Relaxed crystal structures

BaCaMgH6 (R3), relaxed in r2SCAN:
{"group": "R3", "cell": {"a": 5.863, "c": 14.314}, "sites": [["Mg", "3a", 0, 0, 0], ["Ca", "3a", 0, 0, 0.5004], ["Ba", "3a", 0, 0, 0.2499], ["H", "9b", 0.1458, 0.3132, 0.0787], ["H", "9b", 0.8631, 0.687, 0.9217]]}

Cs2BaMgH6 (Fm-3m), relaxed in r2SCAN:
{"group": "Fm-3m", "cell": {"a": 9.244}, "sites": [["Mg", "4a", 0, 0, 0], ["Ba", "4b", 0.5, 0.5, 0.5], ["Cs", "8c", 0.25, 0.25, 0.25], ["H", "24e", 0.2189, 0, 0]]}

K2Ba3Mg2H12 (R-3m), relaxed in r2SCAN:
{"group": "R-3m", "cell": {"a": 5.819, "c": 31.594}, "sites": [["K", "6c", 0, 0, 0.2658], ["Ba", "3a", 0, 0, 0], ["Ba", "6c", 0, 0, 0.1341], ["Mg", "6c", 0, 0, 0.4298], ["H", "18h", 0.1631, 0.8369, 0.6061], ["H", "18h", 0.1662, 0.8338, 0.4626]]}

K2Ba5Mg3H18 (R-3m), relaxed in r2SCAN:
{"group": "R-3m", "cell": {"a": 5.775, "c": 45.187}, "sites": [["Ba", "3a", 0, 0, 0], ["Ba", "6c", 0, 0, 0.0942], ["Ba", "6c", 0, 0, 0.1931], ["K", "6c", 0, 0, 0.2858], ["Mg", "6c", 0, 0, 0.4009], ["Mg", "3b", 0, 0, 0.5], ["H", "18h", 0.1636, 0.8364, 0.6242], ["H", "18h", 0.1655, 0.8345, 0.4241], ["H", "18h", 0.1712, 0.8288, 0.5223]]}

K4Li2Ba3Mg3H18 (P-3m1), relaxed in r2SCAN:
{"group": "P-3m1", "cell": {"a": 5.758, "c": 15.535}, "sites": [["Ba", "1a", 0, 0, 0], ["Ba", "2c", 0, 0, 0.2669], ["K", "2d", "1/3", "2/3", 0.8602], ["K", "2d", "1/3", "2/3", 0.4204], ["Li", "2d", "1/3", "2/3", 0.1815], ["Mg", "2d", "1/3", "2/3", 0.6467], ["Mg", "1b", 0, 0, 0.5], ["H", "6i", 0.165, 0.835, 0.1273], ["H", "6i", 0.5065, 0.4935, 0.2813], ["H", "6i", 0.8373, 0.1627, 0.4249]]}

Na2Ba5Mg3H18 (R-3), relaxed in r2SCAN:
{"group": "R-3", "cell": {"a": 5.677, "c": 45.416}, "sites": [["Ba", "3a", 0, 0, 0], ["Ba", "6c", 0, 0, 0.0939], ["Ba", "6c", 0, 0, 0.1932], ["Na", "6c", 0, 0, 0.2769], ["Mg", "6c", 0, 0, 0.3984], ["Mg", "3b", 0, 0, 0.5], ["H", "18f", 0.7393, 0.0668, 0.3755], ["H", "18f", 0.2004, 0.8712, 0.4234], ["H", "18f", 0.1731, 0.8296, 0.5223]]}

K5Li3Ba4Mg4H24 (R3m), relaxed in r2SCAN:
{"group": "R3m", "cell": {"a": 11.765, "c": 14.177}, "sites": [["Ba", "3a", 0, 0, 0], ["Ba", "9b", 0.167, 0.833, 0.1315], ["K", "3a", 0, 0, 0.2879], ["K", "3a", 0, 0, 0.769], ["K", "9b", 0.8292, 0.1708, 0.9656], ["Li", "9b", 0.8378, 0.1622, 0.2117], ["Mg", "9b", 0.1663, 0.8337, 0.381], ["Mg", "3a", 0, 0, 0.5422], ["H", "9b", 0.9125, 0.0875, 0.13], ["H", "9b", 0.1132, 0.8868, 0.9717], ["H", "9b", 0.0806, 0.9194, 0.4639], ["H", "9b", 0.9185, 0.0815, 0.6229], ["H", "18c", 0.2407, 0.2553, 0.2982], ["H", "18c", 0.75, 0.7394, 0.7942]]}

K6Li4Ba5Mg5H30 (I-4), relaxed in r2SCAN:
{"group": "I-4", "cell": {"a": 13.016, "c": 8.386}, "sites": [["Ba", "2a", 0, 0, 0], ["Ba", "8g", 0.0996, 0.2145, 0.266], ["K", "8g", 0.1074, 0.2098, 0.7376], ["K", "2c", 0, 0.5, 0.25], ["K", "2d", 0, 0.5, 0.75], ["Mg", "2b", 0, 0, 0.5], ["Mg", "8g", 0.3042, 0.0958, -0.0008], ["Li", "8g", 0.1967, 0.3995, -0.0066], ["H", "4e", 0, 0, 0.283], ["H", "8g", 0.1724, 0.0501, -0.0534], ["H", "8g", 0.2841, 0.1003, 0.2347], ["H", "8g", 0.3111, 0.1008, 0.7531], ["H", "8g", 0.4434, 0.1533, -0.003], ["H", "8g", 0.2517, 0.2439, -0.0051], ["H", "8g", 0.3454, 0.95, -0.0058], ["H", "8g", 0.3512, 0.4507, 0.0038]]}

K6Li4Ba5Mg5H30 (P1), relaxed in r2SCAN:
{"group": "P1", "cell": {"a": 10.022, "b": 10.207, "c": 8.339, "alpha": 64.62, "beta": 65.98, "gamma": 78.91}, "sites": [["Ba", "1a", 0.02, 0.005, 0], ["Ba", "1a", 0.2916, 0.1747, 0.0286], ["Ba", "1a", 0.6682, 0.9475, 0.4317], ["Ba", "1a", 0.0748, 0.7312, 0.8061], ["Ba", "1a", 0.8743, 0.3549, 0.6178], ["K", "1a", 0.2953, 0.1689, 0.4934], ["K", "1a", 0.6691, 0.9488, 0.9165], ["K", "1a", 0.0753, 0.718, 0.3572], ["K", "1a", 0.8735, 0.3588, 0.1259], ["K", "1a", 0.4797, 0.5454, 0.7182], ["K", "1a", 0.4771, 0.5458, 0.2177], ["Mg", "1a", -0.0173, 0.058, 0.473], ["Mg", "1a", 0.3739, 0.8482, 0.8464], ["Mg", "1a", 0.5872, 0.2556, 0.0689], ["Mg", "1a", 0.7615, 0.6457, 0.2729], ["Mg", "1a", 0.1845, 0.4459, 0.6666], ["Li", "1a", 0.5805, 0.253, 0.5611], ["Li", "1a", 0.379, 0.8417, 0.3952], ["Li", "1a", 0.1766, 0.4608, 0.1764], ["Li", "1a", 0.7628, 0.64, 0.7859], ["H", "1a", 0.0027, 1.0987, 0.2247], ["H", "1a", 0.9623, 0.0467, 0.7158], ["H", "1a", 0.2108, 0.9329, 0.7779], ["H", "1a", 0.7759, 0.1528, 1.0272], ["H", "1a", 0.8292, 0.8364, 0.1529], ["H", "1a", 0.0889, 0.2631, 0.8069], ["H", "1a", 0.2835, 0.9002, 0.0713], ["H", "1a", 0.5856, 0.2416, 0.3131], ["H", "1a", 0.7878, 0.6517, 0.0159], ["H", "1a", 0.173, 0.4498, 0.4328], ["H", "1a", 0.4177, 0.8304, 0.6028], ["H", "1a", 0.5826, 0.2504, 0.8319], ["H", "1a", 0.7688, 0.6469, 0.5173], ["H", "1a", 0.1759, 0.4502, 0.913], ["H", "1a", 0.5691, 0.7593, 0.8276], ["H", "1a", 0.3883, 0.3477, 0.1116], ["H", "1a", 0.6868, 0.45, 0.4229], ["H", "1a", 0.2626, 0.6446, 0.5366], ["H", "1a", 0.4767, 1.0427, 0.7087], ["H", "1a", 0.4839, 0.0593, 0.2129], ["H", "1a", 0.9688, 0.5595, 0.225], ["H", "1a", -0.0173, 0.5417, 0.7187], ["H", "1a", 0.2616, 0.6636, 0.002], ["H", "1a", 0.686, 0.4414, 0.9122], ["H", "1a", 0.5674, 0.7446, 0.3101], ["H", "1a", 0.3735, 0.3452, 0.641], ["H", "1a", 0.7831, 0.1519, 0.5191], ["H", "1a", 0.1777, 0.952, 0.4309], ["H", "1a", 0.0826, 0.2537, 0.3377], ["H", "1a", 0.8872, 0.8616, 0.5899]]}

K6Li4Ba5Mg5H30 (R-3m), relaxed in r2SCAN:
{"group": "R-3m", "cell": {"a": 5.74, "c": 74.371}, "sites": [["Ba", "3a", 0, 0, 0], ["Ba", "6c", 0, 0, 0.0581], ["Ba", "6c", 0, 0, 0.15], ["K", "6c", 0, 0, 0.3626], ["K", "6c", 0, 0, 0.7557], ["K", "6c", 0, 0, 0.4518], ["Mg", "6c", 0, 0, 0.7072], ["Mg", "6c", 0, 0, 0.104], ["Mg", "3b", 0, 0, 0.5], ["Li", "6c", 0, 0, 0.4078], ["Li", "6c", 0, 0, 0.8002], ["H", "18h", 0.8298, 0.1702, 0.0257], ["H", "18h", 0.504, 0.496, 0.056], ["H", "18h", 0.1573, 0.8427, 0.0875], ["H", "18h", 0.8422, 0.1578, 0.1203], ["H", "18h", 0.4998, 0.5002, 0.1522]]}

K6Li4Ba5Mg5H30 (R3m), relaxed in r2SCAN:
{"group": "R3m", "cell": {"a": 5.721, "c": 73.534}, "sites": [["K", "3a", 0, 0, 0], ["K", "3a", 0, 0, 0.0561], ["K", "3a", 0, 0, 0.4532], ["K", "3a", 0, 0, 0.8499], ["K", "3a", 0, 0, 0.5461], ["K", "3a", 0, 0, 0.9436], ["Ba", "3a", 0, 0, 0.3601], ["Ba", "3a", 0, 0, 0.755], ["Ba", "3a", 0, 0, 0.1515], ["Ba", "3a", 0, 0, 0.2449], ["Ba", "3a", 0, 0, 0.6398], ["Mg", "3a", 0, 0, 0.7061], ["Mg", "3a", 0, 0, 0.1034], ["Mg", "3a", 0, 0, 0.5002], ["Mg", "3a", 0, 0, 0.8962], ["Mg", "3a", 0, 0, 0.2941], ["Li", "3a", 0, 0, 0.4064], ["Li", "3a", 0, 0, 0.8025], ["Li", "3a", 0, 0, 0.1981], ["Li", "3a", 0, 0, 0.5932], ["H", "9b", 0.8249, 0.1751, 0.0243], ["H", "9b", 0.5003, 0.4997, 0.0546], ["H", "9b", 0.1627, 0.8373, 0.0872], ["H", "9b", 0.8346, 0.1654, 0.1177], ["H", "9b", 0.4962, 0.5038, 0.1505], ["H", "9b", 0.1648, 0.8352, 0.1808], ["H", "9b", 0.8357, 0.1643, 0.216], ["H", "9b", 0.5041, 0.4959, 0.2462], ["H", "9b", 0.1664, 0.8336, 0.2791], ["H", "9b", 0.8427, 0.1573, 0.3095]]}

K6Li4Ba5Mg5H30 (P1), relaxed in r2SCAN:
{"group": "P1", "cell": {"a": 8.218, "b": 9.979, "c": 10.106, "alpha": 80.36, "beta": 66.65, "gamma": 65.83}, "sites": [["K", "1a", 0, 0, 0], ["K", "1a", 0.0441, 0.1, 0.2938], ["K", "1a", 0.1434, 0.3053, 0.8974], ["K", "1a", 0.3524, 0.6912, 0.0921], ["K", "1a", 0.634, 0.305, 0.8962], ["K", "1a", 0.8431, 0.6908, 0.0916], ["Li", "1a", 0.1918, 0.4005, 0.1857], ["Li", "1a", 0.3956, 0.7968, 0.385], ["Li", "1a", 0.5928, 0.1983, 0.5961], ["Li", "1a", 0.7922, 0.5931, 0.8017], ["Ba", "1a", 0.2428, 0.4969, 0.4927], ["Ba", "1a", 0.45, 0.8953, 0.6915], ["Ba", "1a", 0.5362, 0.0996, 0.292], ["Ba", "1a", 0.7427, 0.4936, 0.4915], ["Ba", "1a", 0.9429, 0.8976, 0.6894], ["Mg", "1a", 0.094, 0.1985, 0.5876], ["Mg", "1a", 0.2977, 0.5906, 0.7915], ["Mg", "1a", 0.4987, 0.9969, 0.9906], ["Mg", "1a", 0.6858, 0.4056, 0.1952], ["Mg", "1a", 0.8901, 0.7939, 0.3967], ["H", "1a", 0.0296, 0.5945, 0.3154], ["H", "1a", 0.0584, 0.5995, 0.7736], ["H", "1a", 0.0682, 0.088, 0.7568], ["H", "1a", 0.1276, 0.7913, 0.4099], ["H", "1a", 0.1443, 0.2989, 0.3996], ["H", "1a", 0.1696, 0.7862, 0.8521], ["H", "1a", 0.2455, 0.5022, 0.9842], ["H", "1a", 0.2491, 0.9996, 0.4908], ["H", "1a", 0.2975, 0.987, 0.9661], ["H", "1a", 0.3459, 0.1941, 0.5782], ["H", "1a", 0.3489, 0.6888, 0.5887], ["H", "1a", 0.3519, 0.191, 0.0963], ["H", "1a", 0.4327, 0.3993, 0.2137], ["H", "1a", 0.4436, 0.405, 0.6834], ["H", "1a", 0.4515, 0.9024, 0.1897], ["H", "1a", 0.5368, 0.5905, 0.305], ["H", "1a", 0.5454, 0.6, 0.7745], ["H", "1a", 0.5601, 0.0843, 0.7829], ["H", "1a", 0.6233, 0.3113, 0.4005], ["H", "1a", 0.6378, 0.7947, 0.4108], ["H", "1a", 0.6577, 0.8033, 0.8737], ["H", "1a", 0.724, 0.9972, 0.986], ["H", "1a", 0.7357, 0.4978, 0.0017], ["H", "1a", 0.7351, 0.9872, 0.5022], ["H", "1a", 0.7952, 0.2169, 0.1275], ["H", "1a", 0.8424, 0.699, 0.59], ["H", "1a", 0.854, 0.197, 0.5845], ["H", "1a", 0.905, 0.8948, 0.227], ["H", "1a", 0.9223, 0.4039, 0.2093], ["H", "1a", 0.9541, 0.3968, 0.6748]]}
